Relaxed crystal structures

SrNi2H6 (P6/mmm), relaxed in r2SCAN:
{"group": "P6/mmm", "cell": {"a": 4.509, "c": 4.478}, "sites": [["Sr", "1a", 0, 0, 0], ["Ni", "2d", "1/3", "2/3", 0.5], ["H", "6i", 0.5, 0, 0.2851]]}

V2CrH6 (Immm), relaxed in r2SCAN:
{"group": "Immm", "cell": {"a": 3.027, "b": 8.993, "c": 4.305}, "sites": [["Cr", "2a", 0, 0, 0], ["V", "4g", 0, 0.3339, 0], ["H", "4j", 0.5, 0, 0.2523], ["H", "8l", 0, 0.1683, 0.2532]]}

V2CrH6 (Immm), no spin, relaxed in r2SCAN:
{"group": "Immm", "cell": {"a": 2.923, "b": 8.82, "c": 4.146}, "sites": [["Cr", "2a", 0, 0, 0], ["V", "4g", 0, 0.3349, 0], ["H", "4j", 0.5, 0, 0.2404], ["H", "8l", 0, 0.1644, 0.2434]]}

V2CrH6 (Immm), relaxed in PBEsol:
{"group": "Immm", "cell": {"a": 2.924, "b": 8.781, "c": 4.144}, "sites": [["Cr", "2a", 0, 0, 0], ["V", "4g", 0, 0.3338, 0], ["H", "4j", 0.5, 0, 0.2442], ["H", "8l", 0, 0.1648, 0.2461]]}

TiCo2H6 (Immm), relaxed in r2SCAN:
{"group": "Immm", "cell": {"a": 3.024, "b": 8.683, "c": 4.203}, "sites": [["Ti", "2a", 0, 0, 0], ["Co", "4g", 0, 0.3301, 0], ["H", "4j", 0.5, 0, 0.2623], ["H", "8l", 0, 0.1763, 0.2713]]}

V2NiH6 (I4/mmm), relaxed in r2SCAN:
{"group": "I4/mmm", "cell": {"a": 2.978, "c": 12.733}, "sites": [["Ni", "2a", 0, 0, 0], ["V", "4e", 0, 0, 0.3372], ["H", "4d", 0, 0.5, 0.25], ["H", "8g", 0, 0.5, 0.078]]}

V2FeH6 (I4/mmm), relaxed in r2SCAN:
{"group": "I4/mmm", "cell": {"a": 3.002, "c": 12.787}, "sites": [["Fe", "2a", 0, 0, 0], ["V", "4e", 0, 0, 0.3357], ["H", "4d", 0, 0.5, 0.25], ["H", "8g", 0, 0.5, 0.0812]]}

V2MnH6 (I4/mmm), relaxed in r2SCAN:
{"group": "I4/mmm", "cell": {"a": 3.097, "c": 12.632}, "sites": [["Mn", "2a", 0, 0, 0], ["V", "4e", 0, 0, 0.3312], ["H", "4d", 0, 0.5, 0.25], ["H", "8g", 0, 0.5, 0.0903]]}

V2NiH6 (C2/m), relaxed in r2SCAN:
{"group": "C2/m", "cell": {"a": 5.005, "b": 3.065, "c": 7.348, "beta": 90.06}, "sites": [["V", "4i", 0.3217, 0, 0.3287], ["Ni", "2a", 0, 0, 0], ["H", "4i", 0.0174, 0, 0.7623], ["H", "4i", 0.3304, 0, 0.0737], ["H", "4i", 0.3336, 0, 0.5845]]}

V2CoH6 (I4/mmm), relaxed in r2SCAN:
{"group": "I4/mmm", "cell": {"a": 2.972, "c": 12.805}, "sites": [["Co", "2a", 0, 0, 0], ["V", "4e", 0, 0, 0.337], ["H", "4d", 0, 0.5, 0.25], ["H", "8g", 0, 0.5, 0.0757]]}

V2NiH6 (I4/mmm), relaxed in PBEsol:
{"group": "I4/mmm", "cell": {"a": 2.947, "c": 12.202}, "sites": [["Ni", "2a", 0, 0, 0], ["V", "4e", 0, 0, 0.331], ["H", "4d", 0, 0.5, 0.25], ["H", "8g", 0, 0.5, 0.0809]]}

V2NiH6 (Cm), relaxed in r2SCAN:
{"group": "Cm", "cell": {"a": 4.354, "b": 4.157, "c": 6.589, "beta": 103.61}, "sites": [["V", "2a", 0, 0, 0], ["V", "2a", 0.3803, 0, 0.6556], ["Ni", "2a", 0.6039, 0, 0.3037], ["H", "4b", 0.0694, 0.2528, 0.4954], ["H", "4b", 0.1886, 0.2488, 0.8297], ["H", "4b", 0.3112, 0.251, 0.1752]]}

V2NiH6 (Cm), no spin, relaxed in r2SCAN:
{"group": "Cm", "cell": {"a": 4.303, "b": 4.143, "c": 6.375, "beta": 103.48}, "sites": [["V", "2a", 0, 0, 0], ["V", "2a", 0.3979, 0, 0.6819], ["Ni", "2a", 0.6022, 0, 0.3143], ["H", "4b", 0.084, 0.2495, 0.5173], ["H", "4b", 0.1995, 0.2474, 0.8434], ["H", "4b", 0.3118, 0.2512, 0.1813]]}

V2NiH6 (P21/m), relaxed in r2SCAN:
{"group": "P2_1/m", "cell": {"a": 4.394, "b": 4.193, "c": 6.573, "beta": 101.35}, "sites": [["Ni", "2e", 0.1397, 0.25, 0.9494], ["V", "2e", 0.5447, 0.25, 0.6705], ["V", "2e", 0.9453, 0.25, 0.3302], ["H", "4f", 0.8509, -0.005, 0.8438], ["H", "4f", 0.3465, 0.0025, 0.8334], ["H", "4f", 0.2476, -0.0013, 0.4963]]}
